Relaxed structures from a DFT study of interstitial H in amorphous Ga-Zn oxide (Ga:Zn = 1:5)

They can include metastable forms and reference structures, such as a clean host or a free molecule. Learned potentials proposed many of the starting structures, and made any amorphous part.

A periodic cell (Ga12HO78Zn60, charge -1), relaxed in HSE06:
151
Lattice="12.4148 0 0 0 12.4148 0 0 0 12.4148" pbc="T T T"
Zn 11.077 8.25 0.168
Ga 0.412 11.401 0.233
Zn 9.169 6.007 0.8
Zn 10.758 1.424 0.88
O 1.679 4.872 0.978
O 9.316 7.927 0.973
O 4.659 5.328 1.229
Zn 5.39 0.313 1.282
O 11.019 5.069 1.289
O 0.125 7.886 1.32
Zn 7.527 9.494 1.264
O 3.526 0.587 1.444
O 5.961 8.238 1.396
O 9.769 12.189 1.561
Zn 6.892 3.369 1.656
O 7.708 5.153 1.73
Zn 0.331 6.082 1.687
O 6.832 1.469 1.91
O 6.317 11.084 1.876
Zn 6.187 6.391 2.011
Ga 3.086 5.063 2.144
O 0.659 11.187 2.079
O 11.591 2.096 2.525
Zn 0.426 9.283 2.542
Zn 7.886 12.172 2.486
Zn 2.744 11.679 2.556
Ga 11.284 3.917 2.726
Zn 9.418 8.277 2.872
Zn 5.315 9.742 2.866
Zn 0.288 0.587 3.075
O 2.577 6.559 3.061
O 8.53 10.129 3.093
Zn 10.312 11.084 3.215
O 3.619 3.718 3.311
O 3.473 10.072 3.286
O 0.211 4.906 3.535
O 10.984 9.264 3.534
O 2.027 0.641 3.814
O 9.872 3.603 3.831
O 6.687 3.669 3.759
Zn 8.313 4.851 3.769
O 8.471 6.914 3.845
Zn 6.639 1.708 3.923
O 5.418 6.138 3.89
Ga 3.098 2.069 4.137
O 8.302 0.722 4.216
Zn 10.097 1.57 4.185
Zn 3.894 7.279 4.192
Zn 1.055 6.617 4.33
O 11.317 12.31 4.323
Ga 5.09 4.309 4.372
O 0.971 8.606 4.359
O 6.164 8.991 4.526
O 4.817 1.592 4.58
Zn 6.811 7.149 4.898
Zn 2.513 9.707 4.885
Zn 7.901 9.86 4.93
Zn 0.733 4.06 5.219
Ga 11.701 8.789 5.164
O 2.145 2.839 5.54
O 11.429 7.028 5.538
Zn 9.502 6.9 5.56
O 8.82 5.091 5.783
O 3.619 8.275 5.794
Zn 0.045 11.734 5.831
Zn 10.232 3.854 5.894
O 1.719 5.761 5.973
O 4.671 4.291 6.127
Zn 5.171 9.395 6.146
O 9.986 1.975 6.235
Zn 8.455 0.641 6.278
O 8.922 8.632 6.279
Zn 4.95 1.036 6.387
O 1.728 10.654 6.384
O 7.955 11.103 6.414
O 11.547 10.019 6.514
O 5.006 11.347 6.497
O 11.923 4.14 6.715
O 6.796 6.677 6.776
Zn 2.88 4.358 6.875
Zn 12.299 6.118 7.048
O 0.231 0.706 7.106
O 6.746 1.167 7.144
Zn 2.664 7.164 7.071
Zn 1.75 1.818 7.198
Zn 9.697 10.287 7.251
Zn 3.196 11.399 7.33
Zn 5.391 5.522 7.425
O 3.399 0.907 7.543
Zn 8.14 5.235 7.536
Ga 11.021 1.28 7.635
Ga 6.532 11.359 7.589
Zn 7.642 8.174 7.718
Zn 0.719 9.593 7.711
O 9.845 12.304 7.805
O 0.985 7.662 7.895
O 6.122 9.393 7.868
O 3.742 6.074 8.229
O 1.904 3.468 8.353
Zn 6.67 2.535 8.523
H 9.437 5.111 8.521
O 6.665 4.553 8.633
Zn 12.388 3.933 8.787
O 11.795 5.827 8.972
O 11.376 2.196 9.238
O 3.624 10.945 9.22
O 9.534 9.897 9.252
O 6.947 11.716 9.332
Zn 3.944 0.458 9.447
Zn 4.966 9.49 9.426
Zn 8.854 11.818 9.383
O 4.989 2.132 9.531
O 8.194 7.355 9.471
Zn 3.248 2.987 9.669
Ga 0.359 7.319 9.698
O 0.625 9.474 9.656
Zn 9.968 6.327 9.757
Zn 6.907 6.023 9.894
Zn 3.511 6.661 10.027
O 7.909 2.279 10.094
Zn 11.198 9.722 10.178
Zn 9.819 1.83 10.401
Zn 8.178 9.064 10.442
O 2.403 1.354 10.538
Zn 2.373 9.926 10.489
O 3.727 8.491 10.646
O 1.65 6.488 10.727
O 11.176 7.737 10.679
Zn 0.51 1.758 10.795
O 6.283 9.293 10.861
O 9.845 12.407 10.889
Zn 6.19 1.77 11.043
O 0.287 3.778 11.038
O 3.399 4.331 11.089
O 5.447 6.289 11.067
Zn 6.5 11.181 11.215
Zn 8.216 3.71 11.395
O 9.325 5.29 11.354
Ga 1.683 4.854 11.562
O 5.335 0.183 11.688
Zn 11.017 4.233 11.902
Ga 4.969 4.738 11.952
Zn 5.206 8.132 11.99
O 2.041 11.075 11.958
Zn 3.053 0.358 12.059
O 6.33 3.503 12.102
O 8.265 10.349 12.075
O 9.849 2.704 12.186
O 11.332 10.306 12.166
O 12.308 0.714 12.307
Ga 9.766 11.346 12.329

A periodic cell (Ga12HO78Zn60, charge +1), relaxed in r2SCAN:
151
Lattice="12.4148 0 0 0 12.4148 0 0 0 12.4148" pbc="T T T"
Zn 11.009 8.325 0.267
Ga 0.428 11.453 0.279
Zn 9.039 6.045 0.763
Zn 10.78 1.433 0.999
O 1.601 4.752 0.967
O 9.231 7.959 1.054
O 4.571 5.243 1.221
Zn 7.586 9.411 1.218
Zn 5.587 0.231 1.29
O 10.878 5.09 1.324
O 0.096 7.825 1.285
O 5.95 8.195 1.395
O 3.714 0.73 1.591
O 9.826 12.187 1.581
Zn 6.854 3.316 1.66
O 7.574 5.164 1.69
Zn 0.371 6.061 1.74
O 6.404 10.995 1.864
O 6.956 1.431 1.979
Zn 5.973 6.353 2.051
O 0.67 11.066 2.068
Ga 3.007 4.999 2.156
Zn 0.478 9.199 2.496
Zn 2.553 11.56 2.489
Zn 7.979 12.067 2.582
O 11.384 2.214 2.732
Zn 5.316 9.658 2.822
Ga 11.119 4.069 2.896
O 2.437 6.512 3
Zn 9.386 8.29 2.974
O 8.617 10.173 3.148
Ga 3.56 1.697 3.23
Zn 10.537 11.115 3.167
O 3.517 3.595 3.298
O 3.532 10.137 3.268
O 0.169 4.962 3.548
O 11.012 9.248 3.509
Zn 0.406 1.146 3.611
Zn 8.21 4.928 3.582
O 2.184 0.632 3.739
O 6.72 3.671 3.81
O 5.265 5.958 3.947
Zn 6.868 1.73 4.021
O 8.465 6.843 3.963
O 9.777 3.939 4.131
O 8.44 0.683 4.309
Zn 10.169 1.541 4.302
Zn 0.887 6.683 4.34
O 1.005 8.649 4.345
O 4.953 1.707 4.447
O 11.474 12.318 4.388
Ga 5.025 4.044 4.46
Zn 3.604 6.79 4.507
O 6.194 8.978 4.501
Zn 6.649 7.106 4.798
Zn 2.592 9.657 4.834
Zn 7.903 9.896 4.931
Ga 11.739 8.87 5.156
O 0.8 2.32 5.341
Zn 0.894 4.263 5.269
O 11.515 7.075 5.467
Zn 9.533 6.976 5.584
O 2.153 5.726 5.71
H 12.335 2.282 5.758
O 3.577 8.206 5.841
Zn 0.097 11.682 5.914
Zn 5.098 9.377 6.041
Zn 10.362 3.956 6.059
O 10.296 2.054 6.248
O 4.615 4.111 6.243
Zn 4.994 1.113 6.31
O 8.901 8.68 6.27
Zn 8.434 0.646 6.363
O 1.747 10.559 6.381
O 7.909 11.105 6.454
O 5.028 11.359 6.465
O 6.792 6.536 6.644
O 11.534 10.009 6.578
O 12.137 4.342 6.833
O 6.799 1.551 6.897
O 9.654 5.539 6.873
Zn 2.919 4.492 7.13
Zn 2.529 7.195 7.13
Zn 1.7 1.752 7.177
Zn 11.78 6.226 7.23
Zn 9.67 10.289 7.266
Zn 3.202 11.393 7.254
O 0.281 0.474 7.395
O 3.395 0.93 7.394
Zn 5.385 5.478 7.452
Zn 8.047 5.287 7.634
Zn 7.59 8.086 7.601
Ga 6.479 11.141 7.609
Ga 11.07 1.203 7.743
Zn 0.73 9.548 7.744
O 6.039 9.264 7.82
O 9.73 12.384 7.796
O 0.812 7.548 7.903
O 3.71 6.075 8.23
O 1.915 3.384 8.324
Zn 6.7 2.591 8.49
O 6.718 4.613 8.735
Zn 12.395 3.962 8.835
O 11.604 5.81 9.187
O 3.62 10.94 9.178
Zn 3.922 0.443 9.338
O 11.406 2.204 9.291
O 8.257 7.305 9.309
O 9.562 9.957 9.253
O 6.878 11.733 9.29
Zn 4.911 9.417 9.404
Zn 8.79 11.866 9.411
O 5.011 2.077 9.469
Zn 3.278 2.946 9.666
O 0.664 9.424 9.694
Ga 0.315 7.33 9.786
Zn 9.949 6.46 9.984
O 7.916 2.248 10.099
Zn 3.549 6.653 10.062
Zn 7.106 5.995 10.201
Zn 11.223 9.788 10.203
Zn 8.194 9.06 10.319
Zn 9.846 1.857 10.436
Zn 2.388 9.987 10.538
O 2.461 1.339 10.563
O 1.659 6.465 10.703
O 3.714 8.503 10.682
Zn 0.556 1.709 10.796
O 11.15 7.826 10.785
O 6.315 9.225 10.783
O 9.852 0.014 10.877
Zn 6.186 1.7 10.991
O 0.331 3.748 11.016
O 3.412 4.329 11.03
O 5.437 6.276 11.087
Zn 6.483 11.114 11.194
O 8.796 5.455 11.279
Zn 8.186 3.635 11.47
Ga 1.714 4.846 11.559
O 5.32 0.13 11.731
Ga 4.969 4.697 11.946
Zn 5.22 8.12 11.993
O 8.269 10.348 12.026
O 2.113 11.175 12.022
Zn 3.229 0.377 12.078
O 6.271 3.397 12.127
O 9.873 2.751 12.226
Zn 11.256 4.063 12.152
O 11.352 10.351 12.169
Ga 9.76 11.369 12.329
O 12.323 0.785 12.377

A periodic cell (Ga12HO78Zn60, charge +1), relaxed in HSE06:
151
Lattice="12.4148 0 0 0 12.4148 0 0 0 12.4148" pbc="T T T"
Zn 11.021 8.322 0.266
Ga 0.429 11.449 0.278
Zn 9.036 6.045 0.756
Zn 10.777 1.426 1.004
O 1.613 4.754 0.963
O 9.24 7.955 1.051
O 4.571 5.246 1.218
Zn 7.579 9.42 1.218
Zn 5.595 0.235 1.294
O 10.884 5.083 1.321
O 0.103 7.817 1.285
O 5.945 8.204 1.393
O 3.724 0.735 1.594
O 9.825 12.179 1.575
Zn 6.83 3.328 1.668
O 7.575 5.171 1.691
Zn 0.375 6.052 1.738
O 6.409 11.002 1.878
O 6.957 1.44 1.982
Zn 5.971 6.36 2.046
O 0.68 11.054 2.056
Ga 3.013 5 2.152
Zn 0.491 9.189 2.493
Zn 2.552 11.57 2.496
Zn 7.984 12.072 2.584
O 11.376 2.221 2.733
Zn 5.311 9.668 2.827
Ga 11.117 4.07 2.892
O 2.436 6.501 3.001
Zn 9.39 8.291 2.966
Ga 3.567 1.701 3.226
O 8.623 10.171 3.154
Zn 10.539 11.108 3.167
O 3.536 3.597 3.285
O 3.527 10.146 3.276
O 0.16 4.967 3.546
O 11.018 9.244 3.505
Zn 0.401 1.156 3.618
Zn 8.213 4.932 3.574
O 2.18 0.656 3.718
O 6.713 3.68 3.805
O 5.269 5.967 3.946
Zn 6.865 1.74 4.013
O 8.467 6.847 3.968
O 9.78 3.957 4.125
O 8.435 0.688 4.312
Zn 10.171 1.529 4.313
Zn 0.889 6.679 4.348
O 1.001 8.643 4.344
O 4.951 1.698 4.443
O 11.479 12.315 4.384
Ga 5.026 4.058 4.454
Zn 3.603 6.787 4.505
O 6.193 8.982 4.506
Zn 6.655 7.112 4.798
Zn 2.583 9.651 4.838
Zn 7.901 9.892 4.934
Ga 11.739 8.866 5.146
O 0.799 2.32 5.349
Zn 0.881 4.259 5.26
O 11.513 7.08 5.47
Zn 9.535 6.972 5.589
O 2.146 5.72 5.709
H 12.338 2.278 5.765
O 3.574 8.207 5.838
Zn 0.09 11.682 5.927
Zn 10.366 3.96 6.05
Zn 5.103 9.365 6.05
O 10.304 2.06 6.246
O 4.612 4.125 6.229
Zn 4.994 1.094 6.3
O 8.899 8.676 6.272
Zn 8.423 0.641 6.366
O 1.747 10.559 6.387
O 7.91 11.099 6.462
O 5.03 11.349 6.476
O 6.785 6.541 6.644
O 11.533 10.002 6.564
O 12.138 4.343 6.829
O 6.794 1.553 6.898
O 9.652 5.533 6.874
Zn 2.922 4.501 7.132
Zn 2.531 7.187 7.123
Zn 1.7 1.747 7.187
Zn 11.785 6.223 7.23
Zn 9.673 10.281 7.265
Zn 3.203 11.389 7.262
O 0.27 0.483 7.397
O 3.394 0.922 7.395
Zn 5.385 5.471 7.453
Zn 8.035 5.294 7.613
Zn 7.589 8.084 7.603
Ga 6.481 11.128 7.611
Ga 11.064 1.213 7.741
Zn 0.721 9.54 7.737
O 6.039 9.261 7.827
O 9.732 12.392 7.789
O 0.816 7.545 7.904
O 3.711 6.078 8.228
O 1.922 3.383 8.32
Zn 6.696 2.583 8.498
O 6.722 4.612 8.728
Zn 12.39 3.958 8.83
O 11.605 5.811 9.188
O 3.62 10.941 9.183
Zn 3.911 0.45 9.333
O 11.394 2.211 9.285
O 8.253 7.306 9.313
O 9.565 9.951 9.251
O 6.886 11.72 9.284
Zn 4.912 9.429 9.416
Zn 8.802 11.854 9.399
O 5.006 2.081 9.474
Zn 3.273 2.948 9.68
O 0.662 9.417 9.686
Ga 0.315 7.326 9.782
Zn 9.949 6.466 9.983
O 7.913 2.25 10.104
Zn 3.543 6.649 10.064
Zn 7.109 5.984 10.196
Zn 11.226 9.781 10.209
Zn 8.188 9.061 10.322
Zn 9.844 1.85 10.44
Zn 2.383 9.981 10.537
O 2.469 1.34 10.574
O 1.652 6.461 10.702
O 3.71 8.497 10.678
Zn 0.567 1.712 10.817
O 11.156 7.822 10.782
O 6.31 9.238 10.792
O 9.838 0.01 10.881
Zn 6.176 1.717 10.996
O 0.339 3.745 11.025
O 3.414 4.34 11.034
O 5.442 6.274 11.088
Zn 6.495 11.126 11.189
O 8.798 5.448 11.274
Zn 8.19 3.627 11.476
Ga 1.715 4.848 11.559
O 5.33 0.136 11.739
Ga 4.969 4.706 11.946
Zn 5.215 8.122 11.988
O 8.273 10.348 12.027
O 2.106 11.178 12.014
Zn 3.239 0.366 12.085
O 6.269 3.41 12.132
O 9.877 2.747 12.225
Zn 11.255 4.056 12.151
O 11.351 10.355 12.166
Ga 9.761 11.366 12.326
O 12.318 0.775 12.379

A periodic cell (Ga12HO78Zn60, charge +1), relaxed in r2SCAN:
151
Lattice="12.4148 0 0 0 12.4148 0 0 0 12.4148" pbc="T T T"
O 12.324 0.766 0.162
Zn 11.04 8.303 0.259
Ga 0.412 11.394 0.299
Zn 9.057 6.038 0.732
Zn 10.627 1.427 0.965
O 1.623 4.793 0.98
O 9.261 7.934 1.017
O 4.573 5.283 1.238
Zn 7.566 9.468 1.235
Zn 5.422 0.291 1.33
O 10.933 5.096 1.287
O 0.119 7.874 1.333
O 5.946 8.253 1.389
O 3.558 0.51 1.478
O 7.579 5.171 1.648
O 9.734 12.171 1.566
Zn 6.761 3.338 1.673
Zn 0.365 6.086 1.697
O 6.35 11.05 1.852
O 6.834 1.456 1.969
Zn 6.042 6.406 1.966
O 0.681 11.154 2.126
Ga 3.019 5.002 2.184
Zn 7.873 12.146 2.533
Zn 0.461 9.259 2.558
Zn 2.727 11.647 2.602
O 11.334 2.138 2.696
Ga 11.136 4.006 2.815
Zn 5.31 9.738 2.835
Zn 9.383 8.239 2.928
Zn 0.227 0.594 3.055
O 2.422 6.498 3.075
O 8.527 10.098 3.1
Zn 10.305 11.045 3.212
O 3.473 10.027 3.315
O 3.593 3.694 3.374
O 0.207 4.834 3.533
Zn 8.2 4.916 3.529
O 10.976 9.224 3.505
O 1.967 0.656 3.788
O 6.66 3.7 3.778
O 5.295 6.169 3.857
O 8.452 6.831 3.933
Zn 6.651 1.717 4.008
O 9.781 3.974 4.03
O 8.312 0.711 4.24
Zn 10.107 1.498 4.235
Ga 3.134 1.997 4.159
Zn 3.733 7.303 4.156
O 11.332 12.241 4.329
Ga 5.06 4.344 4.409
Zn 0.872 6.604 4.362
O 0.989 8.624 4.376
O 6.149 9.013 4.514
O 4.829 1.499 4.607
Zn 6.7 7.171 4.823
Zn 2.505 9.736 4.92
Zn 7.875 9.905 4.923
Zn 0.789 3.855 5.08
Ga 11.705 8.833 5.149
O 11.5 7.029 5.438
Zn 9.511 6.966 5.548
O 2.209 2.764 5.606
O 3.562 8.231 5.82
Zn 10.346 3.931 5.943
O 1.889 5.69 5.917
Zn 0.058 11.725 5.856
O 10.017 2.065 6.139
Zn 5.091 9.386 6.093
O 4.755 4.291 6.19
O 8.931 8.692 6.235
Zn 8.393 0.675 6.312
O 1.719 10.627 6.444
O 7.909 11.116 6.427
Zn 5.003 1.041 6.465
H 1.125 5.456 6.487
O 11.539 10.015 6.538
O 6.858 6.551 6.64
O 5.012 11.321 6.554
O 12.154 4.272 6.677
O 9.667 5.512 6.825
Zn 3.012 4.19 6.94
O 6.79 1.497 7.005
O 0.195 0.721 7.115
Zn 11.637 6.168 7.221
Zn 2.611 7.179 7.152
Zn 9.687 10.335 7.24
Zn 1.751 1.754 7.279
Zn 3.192 11.368 7.383
Zn 5.409 5.581 7.507
O 3.421 0.877 7.593
Ga 10.972 1.34 7.58
Zn 8.073 5.257 7.623
Zn 7.658 8.091 7.608
Ga 6.517 11.127 7.634
Zn 0.695 9.488 7.697
O 9.778 12.371 7.748
O 0.808 7.494 7.845
O 6.087 9.236 7.831
O 3.738 6.089 8.249
O 1.935 3.443 8.395
Zn 6.718 2.604 8.541
O 6.75 4.631 8.746
Zn 0.005 3.901 8.79
O 11.13 2.434 9.046
O 11.619 5.753 9.15
O 9.59 9.958 9.242
O 8.304 7.294 9.31
O 3.668 10.894 9.258
O 6.955 11.692 9.304
Zn 4.945 9.369 9.412
Zn 8.865 11.898 9.388
Zn 4.047 0.405 9.469
O 5.04 2.114 9.524
O 0.653 9.359 9.644
Zn 3.306 2.95 9.681
Ga 0.325 7.297 9.728
Zn 9.976 6.428 9.981
O 7.901 2.228 10.136
Zn 3.551 6.6 10.075
Zn 7.138 5.997 10.205
Zn 11.237 9.749 10.199
Zn 8.216 9.063 10.305
Zn 9.857 1.888 10.361
Zn 2.378 9.876 10.498
O 2.544 1.337 10.634
O 1.634 6.46 10.708
O 3.731 8.445 10.684
O 11.179 7.779 10.778
O 6.343 9.198 10.78
O 9.908 0.047 10.884
Zn 6.197 1.688 11.049
O 3.419 4.374 11.035
O 0.358 3.68 11.069
O 5.492 6.272 11.12
Zn 6.511 11.095 11.198
Zn 0.825 1.759 11.258
O 8.845 5.42 11.269
Zn 8.162 3.627 11.475
Ga 1.714 4.852 11.563
O 5.34 0.091 11.688
O 1.99 11.078 11.908
Ga 4.97 4.711 11.965
Zn 5.234 8.119 11.988
O 8.275 10.332 12.02
Zn 3.217 0.189 12.067
O 6.259 3.409 12.143
Zn 11.216 4.073 12.09
O 9.855 2.756 12.194
O 11.333 10.331 12.179
Ga 9.748 11.365 12.305

A periodic cell (Ga12HO78Zn60, charge +1), relaxed in HSE06:
151
Lattice="12.4148 0 0 0 12.4148 0 0 0 12.4148" pbc="T T T"
O 12.327 0.761 0.169
Zn 11.054 8.3 0.257
Ga 0.412 11.392 0.301
Zn 9.053 6.035 0.723
Zn 10.629 1.423 0.966
O 1.639 4.799 0.978
O 9.278 7.925 1.013
O 4.578 5.274 1.245
Zn 7.558 9.487 1.242
Zn 5.431 0.293 1.331
O 10.939 5.085 1.284
O 0.132 7.864 1.327
O 5.945 8.261 1.391
O 3.567 0.506 1.48
O 9.732 12.167 1.558
Zn 6.732 3.35 1.681
O 7.58 5.176 1.65
Zn 0.363 6.074 1.695
O 6.357 11.058 1.872
O 6.832 1.468 1.978
Zn 6.04 6.412 1.964
O 0.682 11.146 2.12
Ga 3.023 5.004 2.186
Zn 7.879 12.164 2.533
Zn 0.474 9.246 2.552
Zn 2.727 11.655 2.606
O 11.327 2.144 2.696
Ga 11.133 4.006 2.813
Zn 5.308 9.748 2.844
Zn 9.385 8.238 2.918
Zn 0.228 0.593 3.048
O 2.425 6.488 3.086
O 8.534 10.093 3.103
Zn 10.314 11.036 3.199
O 3.472 10.035 3.326
O 3.598 3.699 3.375
O 0.202 4.835 3.525
Zn 8.204 4.919 3.523
O 10.983 9.219 3.497
O 1.967 0.68 3.769
O 6.654 3.712 3.779
O 5.298 6.175 3.858
O 8.456 6.833 3.937
Zn 6.651 1.731 4.009
O 9.789 3.993 4.029
O 8.311 0.715 4.245
Zn 10.114 1.483 4.243
Ga 3.142 2.001 4.154
Zn 3.735 7.3 4.161
O 11.339 12.236 4.32
Ga 5.059 4.356 4.407
Zn 0.873 6.6 4.372
O 0.986 8.618 4.373
O 6.148 9.015 4.523
O 4.827 1.493 4.606
Zn 6.708 7.175 4.819
Zn 2.497 9.725 4.927
Zn 7.874 9.903 4.925
Zn 0.789 3.852 5.066
Ga 11.706 8.831 5.137
O 11.497 7.037 5.437
O 2.206 2.763 5.594
Zn 9.514 6.964 5.551
O 3.554 8.23 5.824
Zn 10.348 3.936 5.941
O 1.875 5.681 5.927
Zn 0.05 11.725 5.867
O 10.03 2.069 6.138
Zn 5.093 9.372 6.104
O 4.744 4.302 6.18
O 8.926 8.687 6.237
Zn 8.389 0.675 6.317
O 1.718 10.626 6.449
O 7.911 11.111 6.433
Zn 5.009 1.022 6.458
H 1.106 5.419 6.474
O 11.537 10.01 6.523
O 6.848 6.553 6.638
O 5.016 11.31 6.566
O 12.163 4.285 6.665
O 9.667 5.51 6.827
Zn 3 4.182 6.922
O 6.79 1.509 6.997
O 0.19 0.725 7.117
Zn 11.637 6.171 7.22
Zn 2.601 7.163 7.152
Zn 9.689 10.326 7.239
Zn 1.754 1.751 7.27
Zn 3.194 11.364 7.387
Zn 5.403 5.57 7.508
O 3.419 0.87 7.585
Ga 10.971 1.343 7.579
Zn 8.059 5.265 7.6
Zn 7.652 8.086 7.609
Ga 6.522 11.11 7.635
Zn 0.684 9.486 7.692
O 9.781 12.375 7.741
O 0.8 7.496 7.848
O 6.084 9.232 7.84
O 3.745 6.108 8.254
O 1.939 3.436 8.391
Zn 6.713 2.598 8.547
O 6.753 4.632 8.739
Zn 0.004 3.901 8.783
O 11.124 2.436 9.04
O 11.618 5.754 9.151
O 9.592 9.951 9.241
O 8.299 7.297 9.313
O 3.662 10.896 9.262
O 6.965 11.682 9.295
Zn 4.941 9.382 9.426
Zn 8.878 11.883 9.379
Zn 4.024 0.415 9.46
O 5.031 2.118 9.52
O 0.65 9.358 9.638
Zn 3.297 2.954 9.698
Ga 0.322 7.294 9.724
Zn 9.974 6.435 9.982
O 7.897 2.23 10.139
Zn 3.546 6.604 10.081
Zn 7.139 5.989 10.199
Zn 11.241 9.745 10.204
Zn 8.209 9.064 10.309
Zn 9.85 1.883 10.358
Zn 2.371 9.874 10.501
O 2.553 1.335 10.65
O 1.626 6.455 10.704
O 3.726 8.445 10.69
O 11.184 7.778 10.774
O 6.337 9.214 10.788
O 9.904 0.044 10.883
Zn 6.179 1.707 11.048
O 3.421 4.384 11.042
O 0.371 3.678 11.084
O 5.498 6.273 11.129
Zn 6.523 11.11 11.188
Zn 0.837 1.76 11.276
O 8.845 5.412 11.263
Zn 8.164 3.617 11.483
Ga 1.718 4.856 11.566
O 5.351 0.099 11.696
O 1.985 11.078 11.91
Ga 4.97 4.72 11.969
Zn 5.232 8.125 11.986
O 8.278 10.335 12.023
Zn 3.23 0.172 12.075
O 6.256 3.421 12.146
Zn 11.217 4.065 12.088
O 9.86 2.751 12.189
O 11.334 10.337 12.178
Ga 9.75 11.363 12.3

A periodic cell (Ga12HO78Zn60, charge +1), relaxed in r2SCAN:
151
Lattice="12.4148 0 0 0 12.4148 0 0 0 12.4148" pbc="T T T"
Zn 11.027 8.297 0.269
Ga 0.374 11.453 0.251
Zn 9.062 6.023 0.738
Zn 10.661 1.424 0.928
O 1.614 4.782 0.964
O 9.259 7.92 1.031
O 4.603 5.268 1.229
Zn 5.369 0.276 1.284
O 10.94 5.089 1.308
O 0.12 7.904 1.328
Zn 7.544 9.467 1.265
O 3.509 0.636 1.448
O 5.949 8.237 1.423
Zn 6.791 3.325 1.65
O 9.729 12.183 1.561
O 7.586 5.162 1.668
Zn 0.425 6.127 1.73
O 6.305 11.054 1.846
O 6.803 1.438 1.944
Zn 6.026 6.392 2.019
Ga 3.031 5.024 2.149
O 0.64 11.227 2.088
Zn 0.44 9.317 2.531
Zn 7.85 12.144 2.5
Zn 2.714 11.716 2.556
O 11.359 2.123 2.663
Ga 11.185 3.994 2.828
Zn 9.366 8.223 2.941
Zn 5.275 9.712 2.851
O 2.418 6.547 2.959
Zn 0.213 0.602 3.089
O 8.504 10.098 3.089
Zn 10.274 11.058 3.21
O 3.621 3.718 3.348
O 3.476 10.16 3.304
O 0.218 4.865 3.538
Zn 8.257 4.89 3.532
O 10.95 9.236 3.508
O 1.962 0.677 3.821
O 6.737 3.652 3.771
O 5.29 6.086 3.908
Zn 6.668 1.679 3.982
O 8.46 6.803 3.962
Ga 3.134 2.038 4.052
O 9.82 3.888 4.05
O 8.331 0.697 4.234
Zn 10.1 1.54 4.238
Zn 0.899 6.648 4.339
O 0.97 8.654 4.338
O 11.306 12.243 4.341
Ga 5.134 4.248 4.415
Zn 3.581 6.872 4.464
O 6.16 9.005 4.517
O 4.828 1.594 4.594
Zn 6.679 7.153 4.822
Zn 2.548 9.67 4.87
Zn 7.87 9.896 4.923
Ga 11.694 8.807 5.133
Zn 0.829 4.157 5.231
O 11.511 7 5.42
O 2.175 2.804 5.533
Zn 9.522 6.944 5.586
O 2.152 5.751 5.676
Zn 0.012 11.618 5.818
O 3.547 8.223 5.857
Zn 10.339 3.897 5.986
Zn 5.08 9.356 6.082
O 10.054 2.026 6.217
O 4.849 4.207 6.212
O 8.916 8.672 6.24
Zn 8.426 0.652 6.316
Zn 5.027 1.05 6.432
O 1.725 10.6 6.407
O 7.924 11.105 6.435
O 5.022 11.332 6.519
O 11.53 9.957 6.551
Zn 3.014 4.208 6.678
O 6.811 6.549 6.657
Zn 1.783 1.467 6.819
O 12.132 4.169 6.798
O 9.663 5.478 6.835
O 6.811 1.472 6.994
O 0.208 0.585 7.122
Zn 2.54 7.088 7.122
Zn 11.8 6.121 7.169
Zn 9.682 10.286 7.258
Zn 3.212 11.338 7.334
O 3.412 0.899 7.537
Zn 5.368 5.562 7.536
Ga 11.025 1.262 7.624
Zn 8.044 5.263 7.604
Zn 7.624 8.089 7.606
Ga 6.51 11.128 7.618
Zn 0.729 9.476 7.691
O 6.064 9.247 7.832
O 9.797 12.334 7.782
O 0.79 7.479 7.852
O 3.724 6.129 8.309
Zn 6.719 2.611 8.506
O 2.1 3.904 8.484
H 2.394 4.809 8.736
Zn 12.339 3.938 8.842
O 6.734 4.628 8.753
O 11.588 5.771 9.134
O 11.409 2.183 9.221
O 3.639 10.889 9.215
O 8.276 7.305 9.306
O 9.58 9.931 9.257
O 6.922 11.683 9.301
Zn 4.935 9.391 9.425
Zn 8.829 11.857 9.387
Zn 4.021 0.371 9.453
O 5.05 2.054 9.485
O 0.658 9.352 9.643
Zn 3.345 2.893 9.705
Ga 0.32 7.288 9.738
Zn 9.955 6.452 9.964
O 7.933 2.25 10.09
Zn 3.585 6.71 10.117
Zn 7.114 6.011 10.204
Zn 11.236 9.733 10.2
Zn 8.196 9.057 10.324
Zn 9.849 1.851 10.384
O 2.41 1.332 10.485
Zn 2.359 9.928 10.515
O 1.666 6.41 10.65
Zn 0.528 1.689 10.797
O 11.185 7.77 10.789
O 3.722 8.522 10.756
O 6.325 9.202 10.79
O 9.833 0.021 10.892
Zn 6.227 1.679 11.017
O 0.336 3.729 10.993
O 3.429 4.278 11.082
O 5.453 6.289 11.11
Zn 6.482 11.101 11.216
O 8.816 5.454 11.262
Zn 8.183 3.648 11.443
Ga 1.73 4.815 11.557
O 5.308 0.117 11.659
O 1.979 11.148 11.906
Ga 4.985 4.704 11.955
Zn 5.231 8.145 12.034
O 8.247 10.318 12.042
Zn 3.061 0.376 12.053
O 6.289 3.409 12.107
Zn 11.267 4.076 12.127
O 9.873 2.777 12.169
O 11.319 10.332 12.169
Ga 9.725 11.345 12.317
O 12.27 0.792 12.377
